Relaxed surfaces of HgTe4Ta28Se4 (P4mm)

Miller indices refer to the conventional cell with roughly a = 6.7 Å, c = 17.1 Å. A slab's termination, or an adsorbate's site, needn't be the most stable one. Unless it was free, the lattice is the bulk crystal's, which may come from another functional.

A (001) slab (1 Hg, 4 Se, 28 Ta and 4 Te atoms), relaxed in r2SCAN+rVV10 with the first 16 atoms held:
37
Lattice="6.7479 0 0 0 6.7479 0 0 0 29.6065" pbc="T T F"
Ta 0 0 11.38
Ta 3.374 0 11.368
Ta 0 3.374 11.368
Ta 3.374 3.374 11.392
Ta 1.687 1.687 12.934
Ta 5.061 1.687 12.934
Ta 1.687 5.061 12.934
Ta 5.061 5.061 12.934
Ta 0 0 14.505
Ta 3.374 0 14.509
Ta 0 3.374 14.509
Ta 3.374 3.374 14.508
Ta 1.685 1.685 16.119
Ta 5.062 1.685 16.119
Ta 1.685 5.062 16.119
Ta 5.062 5.062 16.119
Hg 0 0 7.086
Te 1.687 1.687 9.817
Te 5.061 1.687 9.817
Te 1.687 5.061 9.817
Te 5.061 5.061 9.817
Ta 0 0 17.746
Ta 3.374 0 17.747
Ta 0 3.374 17.747
Ta 3.374 3.374 17.746
Ta 1.687 1.687 19.318
Ta 5.061 1.687 19.318
Ta 1.687 5.061 19.318
Ta 5.061 5.061 19.318
Ta 0 0 20.93
Ta 3.374 0 20.93
Ta 0 3.374 20.93
Ta 3.374 3.374 20.931
Se 1.687 1.687 22.167
Se 5.061 1.687 22.167
Se 1.687 5.061 22.167
Se 5.061 5.061 22.167

A (110) slab (3 Hg, 12 Se, 84 Ta and 12 Te atoms), relaxed in r2SCAN+rVV10 with the first 37 atoms held:
111
Lattice="9.5429 0 0 0 16.8949 0 0 0 26.8497" pbc="T T F"
Te 0 2.332 12.248
Te 4.771 2.332 12.238
Ta 2.386 3.884 12.243
Ta 7.157 3.884 12.243
Ta 0 5.45 12.243
Ta 4.771 5.45 12.242
Ta 2.386 7.026 12.243
Ta 7.157 7.026 12.243
Ta 0 8.635 12.24
Ta 4.771 8.635 12.245
Ta 2.386 10.261 12.243
Ta 7.157 10.261 12.243
Ta 0 11.825 12.241
Ta 4.771 11.825 12.244
Ta 2.386 13.444 12.243
Ta 7.157 13.444 12.243
Se 4.771 14.673 12.221
Se 0 14.673 12.264
Te 2.381 2.332 14.628
Te 7.162 2.332 14.628
Ta 0 3.909 14.628
Ta 4.771 3.897 14.628
Ta 2.385 5.45 14.628
Ta 7.158 5.45 14.628
Ta 0 7.025 14.628
Ta 4.771 7.021 14.628
Ta 2.388 8.635 14.628
Ta 7.155 8.635 14.628
Ta 0 10.253 14.628
Ta 4.771 10.265 14.628
Ta 2.388 11.825 14.628
Ta 7.155 11.825 14.628
Ta 0 13.417 14.628
Ta 4.771 13.47 14.628
Se 2.365 14.673 14.628
Se 7.178 14.673 14.628
Hg 4.771 16.861 14.628
Te 4.771 3.069 6.51
Te 0 2.976 6.62
Se 0 14.235 7.033
Se 4.771 14.211 7.046
Ta 2.386 4.147 7.5
Ta 7.157 4.147 7.5
Ta 0 5.641 7.573
Ta 4.771 5.677 7.556
Ta 4.771 11.65 7.59
Ta 0 11.671 7.601
Ta 2.379 7.102 7.657
Ta 7.163 7.102 7.657
Ta 0 8.664 7.692
Ta 4.771 8.674 7.681
Ta 2.377 10.238 7.674
Ta 7.166 10.238 7.674
Ta 2.376 13.256 7.655
Ta 7.167 13.256 7.655
Hg 0 16.873 9.311
Te 2.414 2.324 9.645
Te 7.129 2.324 9.645
Ta 0 3.863 9.711
Ta 4.771 3.918 9.717
Ta 4.771 13.441 9.811
Ta 0 13.54 9.797
Se 2.427 14.714 9.838
Se 7.116 14.714 9.838
Ta 2.386 5.457 9.884
Ta 7.157 5.457 9.884
Ta 2.38 11.833 9.917
Ta 7.163 11.833 9.917
Ta 0 7.044 9.958
Ta 4.771 7.057 9.959
Ta 2.382 8.644 9.952
Ta 7.161 8.644 9.952
Ta 0 10.248 9.969
Ta 4.771 10.232 9.972
Ta 2.386 7.048 16.912
Ta 7.157 7.048 16.912
Ta 0 8.644 16.921
Ta 4.771 8.642 16.917
Ta 2.383 10.241 16.9
Ta 7.16 10.241 16.9
Ta 0 5.446 16.991
Ta 4.771 5.45 16.995
Ta 0 11.845 16.966
Ta 4.771 11.829 16.957
Se 0 14.734 17.011
Ta 2.386 3.874 17.146
Ta 7.157 3.874 17.146
Ta 2.386 13.479 17.055
Ta 7.157 13.479 17.055
Se 4.771 14.709 17.065
Te 0 2.296 17.237
Te 4.771 2.313 17.246
Ta 0 7.086 19.209
Ta 4.771 7.103 19.215
Ta 2.375 8.668 19.182
Ta 7.168 8.668 19.182
Ta 4.771 10.219 19.198
Ta 0 10.252 19.198
Ta 4.771 13.22 19.229
Ta 0 13.318 19.227
Ta 2.382 5.653 19.299
Ta 7.161 5.653 19.299
Ta 2.368 11.657 19.278
Ta 7.174 11.657 19.278
Ta 0 4.132 19.376
Ta 4.771 4.154 19.39
Se 2.417 14.215 19.819
Se 7.126 14.215 19.819
Hg 0 16.769 19.88
Te 2.389 3.037 20.34
Te 7.154 3.037 20.34

A (111) slab (3 Hg, 12 Se, 84 Ta and 12 Te atoms), relaxed in r2SCAN+rVV10 with the first 49 atoms held:
111
Lattice="9.5429 0 0 4.7715 17.5558 0 0 0 29.7542" pbc="T T F"
Te 7.162 17.206 12.042
Te 11.924 17.206 12.042
Ta 4.771 9.435 12.324
Ta 9.543 9.434 12.328
Ta 4.771 1.168 12.47
Ta 9.543 1.156 12.467
Ta 7.157 10.993 12.766
Ta 11.929 10.993 12.766
Ta 2.386 2.652 12.89
Ta 7.157 2.652 12.89
Se 4.771 12.17 13.12
Se 9.543 12.181 13.08
Ta 4.771 4.166 13.317
Ta 9.543 4.163 13.316
Ta 2.384 5.716 13.755
Ta 7.159 5.716 13.755
Ta 4.771 7.273 14.195
Ta 9.543 7.285 14.198
Te 4.771 16.556 14.343
Te 9.543 16.559 14.333
Ta 7.159 8.786 14.622
Ta 11.927 8.786 14.622
Ta 2.386 0.496 14.76
Ta 7.157 0.496 14.76
Ta 4.771 10.318 15.055
Ta 9.543 10.369 15.069
Ta 4.771 2.003 15.185
Ta 9.543 2.003 15.186
Se 7.136 11.527 15.396
Se 11.95 11.527 15.396
Ta 2.386 3.519 15.614
Ta 7.157 3.519 15.614
Ta 9.543 5.069 16.049
Hg 9.543 13.633 15.991
Ta 4.771 5.067 16.053
Ta 2.386 6.632 16.493
Ta 7.157 6.632 16.493
Te 7.152 15.909 16.634
Te 11.934 15.909 16.634
Ta 4.771 8.137 16.92
Ta 9.543 8.138 16.916
Ta 4.771 17.427 17.062
Ta 9.543 17.415 17.059
Ta 7.157 9.696 17.358
Ta 11.929 9.696 17.358
Ta 2.385 1.355 17.481
Ta 7.158 1.355 17.481
Se 4.771 10.884 17.672
Se 9.543 10.873 17.712
Te 2.384 1.907 6.727
Te 7.159 1.907 6.727
Ta 4.771 2.694 7.953
Ta 9.543 2.71 7.957
Ta 2.387 4.125 8.448
Ta 7.156 4.125 8.448
Ta 4.771 5.481 8.914
Ta 9.543 5.498 8.914
Ta 2.396 6.993 9.367
Ta 7.147 6.993 9.367
Te 4.771 0.359 9.525
Te 9.543 0.36 9.534
Ta 9.543 8.476 9.747
Ta 4.771 8.506 9.755
Ta 2.38 1.838 10.042
Ta 7.163 1.838 10.042
Ta 7.141 9.884 10.065
Ta 11.945 9.884 10.065
Se 7.201 12.481 10.283
Se 11.885 12.481 10.283
Ta 4.771 3.299 10.613
Ta 9.543 3.307 10.615
Ta 9.543 11.384 10.56
Ta 4.771 11.488 10.585
Hg 4.771 14.719 10.789
Ta 2.387 4.821 11.127
Ta 7.156 4.821 11.127
Ta 4.771 6.353 11.544
Ta 9.543 6.35 11.549
Ta 2.388 7.878 11.993
Ta 7.155 7.878 11.993
Ta 4.771 2.91 17.823
Ta 9.543 2.917 17.822
Ta 2.388 4.438 18.27
Ta 7.155 4.438 18.27
Ta 4.771 5.984 18.676
Ta 9.543 5.977 18.671
Ta 2.388 7.5 19.157
Ta 7.155 7.5 19.157
Ta 7.158 16.952 19.297
Ta 11.928 16.952 19.297
Ta 4.771 0.868 19.714
Ta 9.543 0.892 19.723
Ta 9.543 9.033 19.702
Ta 4.771 9.077 19.711
Te 9.543 15.59 19.795
Te 4.771 15.626 19.855
Ta 2.392 2.3 20.048
Ta 7.151 2.3 20.048
Se 7.177 10.252 20.019
Se 11.909 10.252 20.019
Ta 4.771 3.828 20.435
Ta 9.543 3.832 20.438
Ta 2.392 5.35 20.883
Ta 7.151 5.35 20.883
Hg 4.771 12.384 21.17
Ta 4.771 6.704 21.343
Ta 9.543 6.687 21.345
Ta 2.393 8.249 21.719
Ta 7.15 8.249 21.719
Se 4.771 9.026 22.566
Se 9.543 9.006 22.561

A (111) slab (5 Hg, 20 Se, 140 Ta and 20 Te atoms), relaxed in r2SCAN+rVV10 with the first 49 atoms held:
185
Lattice="9.5429 0 0 4.7715 17.5558 0 0 0 38.9379" pbc="T T F"
Te 7.152 15.909 16.634
Te 11.934 15.909 16.634
Ta 4.771 8.137 16.92
Ta 9.543 8.138 16.916
Ta 4.771 17.427 17.062
Ta 9.543 17.415 17.059
Ta 7.157 9.696 17.358
Ta 11.929 9.696 17.358
Ta 2.385 1.355 17.481
Ta 7.158 1.355 17.481
Se 4.771 10.884 17.672
Se 9.543 10.873 17.712
Ta 4.771 2.866 17.908
Ta 9.543 2.87 17.909
Ta 2.388 4.42 18.347
Ta 7.155 4.42 18.347
Ta 4.771 5.988 18.79
Ta 9.543 5.977 18.787
Te 4.771 15.262 18.925
Te 9.543 15.259 18.934
Ta 2.388 7.489 19.214
Ta 7.155 7.489 19.214
Ta 7.157 16.755 19.352
Ta 11.929 16.755 19.352
Ta 9.543 9.021 19.647
Ta 4.771 9.072 19.661
Ta 4.771 0.706 19.778
Ta 9.543 0.706 19.777
Se 7.178 10.23 19.988
Se 11.908 10.23 19.988
Ta 2.386 2.222 20.205
Ta 7.157 2.222 20.205
Ta 4.771 3.772 20.641
Ta 9.543 3.771 20.645
Hg 4.771 12.336 20.583
Ta 2.386 5.335 21.085
Ta 7.157 5.335 21.085
Te 7.162 14.612 21.226
Te 11.924 14.612 21.226
Ta 4.771 6.841 21.508
Ta 9.543 6.84 21.512
Ta 4.771 16.118 21.651
Ta 9.543 16.13 21.654
Ta 2.386 8.399 21.95
Ta 7.157 8.399 21.95
Ta 2.386 0.058 22.073
Ta 7.157 0.058 22.073
Se 4.771 9.576 22.304
Se 9.543 9.587 22.264
Te 2.383 2.133 6.651
Te 7.16 2.133 6.651
Ta 4.771 2.862 7.91
Ta 9.543 2.886 7.919
Ta 2.389 4.26 8.492
Ta 7.153 4.26 8.492
Ta 4.771 5.573 9.022
Ta 9.543 5.592 9.025
Te 4.771 0.44 9.34
Te 9.543 0.442 9.343
Ta 2.4 7.029 9.492
Ta 7.143 7.029 9.492
Ta 2.38 1.887 9.912
Ta 7.163 1.887 9.912
Ta 4.771 8.518 9.913
Ta 9.543 8.479 9.911
Ta 7.137 9.887 10.2
Ta 11.949 9.887 10.2
Se 7.203 12.5 10.274
Se 11.883 12.5 10.274
Ta 4.771 3.318 10.61
Ta 9.543 3.328 10.613
Ta 9.543 11.374 10.612
Ta 4.771 11.493 10.634
Hg 4.771 14.762 10.69
Ta 2.389 4.811 11.211
Ta 7.154 4.811 11.211
Ta 4.771 6.34 11.7
Ta 9.543 6.333 11.708
Te 7.156 17.224 11.807
Te 11.929 17.224 11.807
Ta 2.391 7.888 12.134
Ta 7.152 7.888 12.134
Ta 4.771 1.099 12.289
Ta 9.543 1.09 12.289
Ta 9.543 9.448 12.479
Ta 4.771 9.471 12.47
Ta 2.386 2.559 12.837
Ta 7.157 2.559 12.837
Ta 7.157 11.095 12.752
Ta 11.929 11.095 12.752
Se 4.771 12.306 13.135
Se 9.543 12.294 13.07
Ta 4.771 4.073 13.369
Ta 9.543 4.071 13.371
Ta 2.387 5.679 13.869
Ta 7.156 5.679 13.869
Te 4.771 16.526 14.244
Ta 4.771 7.286 14.317
Ta 9.543 7.296 14.321
Te 9.543 16.543 14.253
Ta 2.387 0.453 14.668
Ta 7.156 0.453 14.668
Ta 7.16 8.847 14.703
Ta 11.925 8.847 14.703
Ta 9.543 1.934 15.149
Ta 4.771 10.415 15.071
Ta 9.543 10.479 15.086
Ta 4.771 1.937 15.151
Se 7.131 11.59 15.403
Se 11.955 11.59 15.403
Ta 2.386 3.462 15.605
Ta 7.157 3.462 15.605
Hg 9.543 13.661 16.009
Ta 4.771 5.035 16.082
Ta 9.543 5.034 16.084
Ta 2.386 6.628 16.525
Ta 7.157 6.628 16.525
Ta 4.771 1.571 22.481
Ta 9.543 1.566 22.476
Ta 2.385 3.158 22.895
Ta 7.158 3.158 22.895
Ta 4.771 4.751 23.353
Ta 9.543 4.758 23.353
Te 4.771 13.935 23.673
Te 9.543 13.947 23.674
Ta 2.384 6.287 23.782
Ta 7.159 6.287 23.782
Ta 7.156 15.387 24.017
Ta 11.93 15.387 24.017
Ta 4.771 7.817 24.281
Ta 9.543 7.863 24.285
Ta 4.771 16.925 24.347
Ta 9.543 16.925 24.348
Se 7.138 9.032 24.574
Se 11.948 9.032 24.574
Ta 2.386 0.942 24.7
Ta 7.157 0.942 24.7
Ta 4.771 2.574 25.118
Ta 9.543 2.573 25.115
Hg 9.543 11.138 25.348
Ta 2.386 4.192 25.566
Ta 7.157 4.192 25.566
Ta 4.771 5.718 26.065
Ta 9.543 5.711 26.057
Te 7.129 13.288 26.177
Te 11.957 13.288 26.177
Ta 4.771 14.844 26.472
Ta 9.543 14.798 26.471
Ta 2.387 7.276 26.577
Ta 7.156 7.276 26.577
Ta 7.157 16.408 26.63
Ta 11.929 16.408 26.63
Ta 4.771 0.423 26.916
Ta 9.543 0.435 26.915
Se 4.771 8.431 26.923
Se 9.543 8.398 26.943
Ta 2.389 1.986 27.297
Ta 7.154 1.986 27.297
Ta 4.771 3.537 27.745
Ta 9.543 3.527 27.738
Ta 2.389 5.045 28.266
Ta 7.154 5.045 28.266
Ta 7.158 14.592 28.668
Ta 11.928 14.592 28.668
Ta 4.771 6.606 28.915
Ta 9.543 6.551 28.901
Ta 4.771 16.092 28.945
Ta 9.543 16.053 28.928
Se 2.361 7.781 29.229
Se 7.182 7.781 29.229
Ta 7.167 17.483 29.176
Ta 11.919 17.483 29.176
Te 9.543 13.241 29.268
Te 4.771 13.306 29.369
Ta 4.771 1.396 29.533
Ta 9.543 1.404 29.541
Ta 2.396 2.876 29.952
Ta 7.147 2.876 29.952
Hg 4.771 9.922 30.302
Ta 4.771 4.222 30.434
Ta 9.543 4.194 30.438
Ta 2.395 5.73 30.866
Ta 7.148 5.73 30.866
Se 4.771 6.503 31.746
Se 9.543 6.467 31.743

A (201) slab (4 Hg, 16 Se, 112 Ta and 16 Te atoms), relaxed in r2SCAN+rVV10 with the first 53 atoms held:
148
Lattice="6.7479 0 0 0 34.457 0 0 0 28.0364" pbc="T T F"
Ta 0 8.745 12.008
Ta 3.374 8.74 12.007
Ta 0 25.969 12.007
Ta 3.374 25.962 12.006
Te 1.69 0.634 12.112
Te 5.057 0.634 12.112
Te 1.69 17.864 12.105
Te 5.057 17.864 12.105
Ta 0 11.887 12.636
Ta 3.374 11.862 12.631
Ta 0 29.091 12.631
Ta 3.374 29.064 12.625
Ta 1.687 3.693 12.72
Ta 5.061 3.693 12.72
Ta 1.687 20.922 12.719
Ta 5.061 20.922 12.719
Ta 1.685 6.816 13.342
Ta 5.062 6.816 13.342
Hg 0 15.213 13.3
Ta 1.685 24.044 13.345
Ta 5.062 24.044 13.345
Ta 1.686 9.944 13.967
Ta 5.062 9.944 13.967
Ta 1.686 27.172 13.969
Ta 5.062 27.172 13.969
Ta 0 1.827 14.067
Ta 3.374 1.851 14.072
Ta 0 19.067 14.07
Ta 3.374 19.056 14.067
Se 1.702 12.734 14.54
Se 5.046 12.734 14.54
Se 1.702 29.968 14.511
Se 5.046 29.968 14.511
Ta 0 4.908 14.682
Ta 3.374 4.906 14.682
Ta 0 22.132 14.682
Ta 3.374 22.136 14.682
Ta 0 8.08 15.316
Ta 3.374 8.072 15.314
Ta 0 25.313 15.317
Ta 3.374 25.308 15.316
Te 1.69 17.202 15.421
Te 5.057 17.202 15.421
Te 1.69 34.432 15.414
Te 5.057 34.432 15.414
Ta 0 11.201 15.939
Ta 3.374 11.175 15.934
Ta 3.374 28.43 15.939
Ta 0 28.455 15.944
Ta 1.687 3.032 16.028
Ta 5.061 3.032 16.028
Ta 1.687 20.261 16.028
Ta 5.061 20.261 16.028
Se 1.682 11.183 7.371
Se 5.066 11.183 7.371
Ta 0 21.024 7.531
Ta 3.374 21.028 7.528
Ta 0 3.835 7.554
Ta 3.374 3.837 7.553
Se 1.682 28.3 7.726
Se 5.066 28.3 7.726
Ta 0 6.437 8.223
Ta 3.374 6.436 8.222
Ta 0 23.598 8.176
Ta 3.374 23.603 8.178
Hg 0 32.226 8.387
Te 1.684 1.694 8.48
Te 5.064 1.694 8.48
Te 1.687 18.908 8.475
Te 5.061 18.908 8.475
Ta 0 9.463 8.66
Ta 3.374 9.464 8.654
Ta 0 26.477 8.727
Ta 3.374 26.483 8.731
Ta 3.374 12.035 9.261
Ta 0 12.051 9.276
Ta 0 29.501 9.422
Ta 1.687 4.514 9.511
Ta 5.061 4.514 9.511
Ta 1.688 21.703 9.497
Ta 5.06 21.703 9.497
Ta 3.374 29.438 9.453
Ta 1.686 7.517 10.093
Ta 5.062 7.517 10.093
Ta 1.686 24.714 10.097
Ta 5.062 24.714 10.097
Ta 0 2.498 10.707
Ta 3.374 2.504 10.707
Ta 1.687 10.492 10.746
Ta 5.061 10.492 10.746
Ta 0 19.712 10.712
Ta 3.374 19.725 10.702
Ta 1.679 27.771 10.684
Ta 5.068 27.771 10.684
Se 1.701 13.275 10.994
Se 5.046 13.275 10.994
Se 1.698 30.612 11.147
Se 5.05 30.612 11.147
Ta 0 22.832 11.444
Ta 3.374 22.836 11.441
Ta 0 5.614 11.455
Ta 3.374 5.613 11.457
Ta 1.681 6.159 16.6
Ta 5.067 6.159 16.6
Ta 1.671 23.378 16.592
Ta 5.077 23.378 16.592
Hg 0 31.916 17.012
Ta 1.685 9.326 17.26
Ta 5.063 9.326 17.26
Ta 1.687 26.536 17.264
Ta 5.061 26.536 17.264
Ta 0 1.093 17.498
Ta 3.374 1.101 17.492
Ta 3.374 18.336 17.491
Ta 0 18.392 17.475
Ta 0 4.345 17.923
Ta 3.374 4.34 17.916
Se 1.69 12.071 17.92
Se 5.058 12.071 17.92
Ta 0 21.502 17.943
Ta 3.374 21.615 17.875
Se 1.703 29.254 17.959
Se 5.045 29.254 17.959
Ta 0 7.459 18.505
Ta 3.374 7.455 18.479
Ta 0 24.656 18.481
Ta 3.374 24.656 18.497
Ta 1.683 2.599 19.08
Ta 5.064 2.599 19.08
Ta 0 10.446 19.217
Ta 3.374 10.436 19.236
Ta 1.89 19.847 19.155
Ta 4.858 19.847 19.155
Ta 0 27.621 19.231
Ta 3.374 27.603 19.248
Te 1.666 17.053 19.316
Te 5.082 17.053 19.316
Te 1.696 34.25 19.336
Te 5.052 34.25 19.336
Ta 1.716 5.675 19.72
Ta 5.032 5.675 19.72
Ta 1.666 22.857 19.731
Ta 5.082 22.857 19.731
Ta 1.685 8.583 20.348
Ta 5.063 8.583 20.348
Ta 1.675 25.755 20.339
Ta 5.073 25.755 20.339
Hg 0 9.728 22.431

A (112) slab (3 Hg, 12 Se, 84 Ta and 12 Te atoms), relaxed in r2SCAN+rVV10 with the first 62 atoms held:
111
Lattice="9.5429 0 0 0 19.4038 0 0 0 31.3743" pbc="T T F"
Ta 0 18.103 12.374
Ta 4.771 18.114 12.38
Ta 0 3.998 12.629
Ta 4.771 4 12.626
Ta 0 9.335 12.902
Ta 4.771 9.381 12.928
Ta 2.386 0.052 13.138
Ta 7.157 0.052 13.138
Ta 2.386 5.414 13.427
Ta 7.157 5.414 13.427
Se 2.365 10.429 13.52
Se 7.178 10.429 13.52
Te 0 15.565 13.686
Te 4.771 15.57 13.677
Ta 0 1.42 13.911
Ta 4.771 1.423 13.913
Ta 0 6.775 14.198
Ta 4.771 6.777 14.194
Ta 2.386 16.919 14.446
Ta 7.157 16.919 14.446
Hg 4.771 12.335 14.596
Ta 2.384 2.825 14.705
Ta 7.159 2.825 14.705
Ta 2.386 8.186 14.992
Ta 7.157 8.186 14.992
Ta 0 18.283 15.216
Ta 4.771 18.283 15.215
Ta 0 4.245 15.506
Ta 4.771 4.234 15.5
Se 4.771 9.245 15.615
Se 0 9.266 15.579
Te 2.381 14.394 15.759
Te 7.162 14.394 15.759
Ta 2.386 0.251 15.99
Ta 7.157 0.251 15.99
Ta 2.384 5.602 16.273
Ta 7.159 5.602 16.273
Ta 0 15.767 16.535
Ta 4.771 15.757 16.529
Ta 0 1.653 16.78
Ta 4.771 1.651 16.784
Ta 0 7.035 17.082
Ta 4.771 6.989 17.056
Ta 2.385 17.109 17.293
Ta 7.158 17.109 17.293
Ta 2.386 3.067 17.581
Ta 7.157 3.067 17.581
Se 2.407 8.082 17.674
Se 7.136 8.082 17.674
Te 0 13.223 17.832
Te 4.771 13.218 17.841
Ta 0 18.48 18.067
Ta 4.771 18.477 18.065
Ta 0 4.43 18.349
Ta 4.771 4.428 18.352
Ta 2.386 14.573 18.6
Ta 7.157 14.573 18.6
Hg 0 9.988 18.75
Ta 2.388 0.479 18.859
Ta 7.155 0.479 18.859
Ta 2.386 5.839 19.147
Ta 7.157 5.839 19.147
Te 2.385 0.864 6.947
Te 7.158 0.864 6.947
Ta 0 1.344 8.336
Ta 4.771 1.34 8.329
Ta 2.387 2.606 9.148
Ta 7.156 2.606 9.148
Te 0 18.103 9.3
Te 4.771 18.107 9.297
Ta 0 3.826 9.914
Ta 4.771 3.82 9.912
Ta 2.384 0.011 10.148
Ta 7.159 0.011 10.148
Hg 0 14.3 10.338
Ta 2.39 5.205 10.722
Ta 7.153 5.205 10.722
Ta 0 1.272 11.067
Ta 4.771 1.272 11.066
Ta 0 6.592 11.474
Ta 4.771 6.615 11.482
Te 2.386 16.853 11.519
Te 7.157 16.853 11.519
Ta 2.386 2.621 11.914
Ta 7.157 2.621 11.914
Ta 2.392 7.926 12.199
Ta 7.15 7.926 12.199
Ta 0 15.957 19.294
Ta 4.771 15.959 19.289
Ta 0 1.878 19.565
Ta 4.771 1.878 19.568
Se 0 6.855 19.789
Se 4.771 6.875 19.772
Ta 2.387 17.301 20.005
Ta 7.156 17.301 20.005
Ta 2.386 3.243 20.385
Ta 7.157 3.243 20.385
Ta 0 18.732 20.774
Ta 4.771 18.728 20.776
Ta 0 4.613 21.273
Ta 4.771 4.629 21.265
Ta 2.388 0.734 21.578
Ta 7.155 0.734 21.578
Se 2.386 5.713 21.867
Se 7.156 5.713 21.867
Ta 0 1.933 22.324
Ta 4.771 1.939 22.325
Ta 2.386 3.359 23.047
Ta 7.157 3.359 23.047
Se 0 3.917 24.039
Se 4.771 3.931 24.032
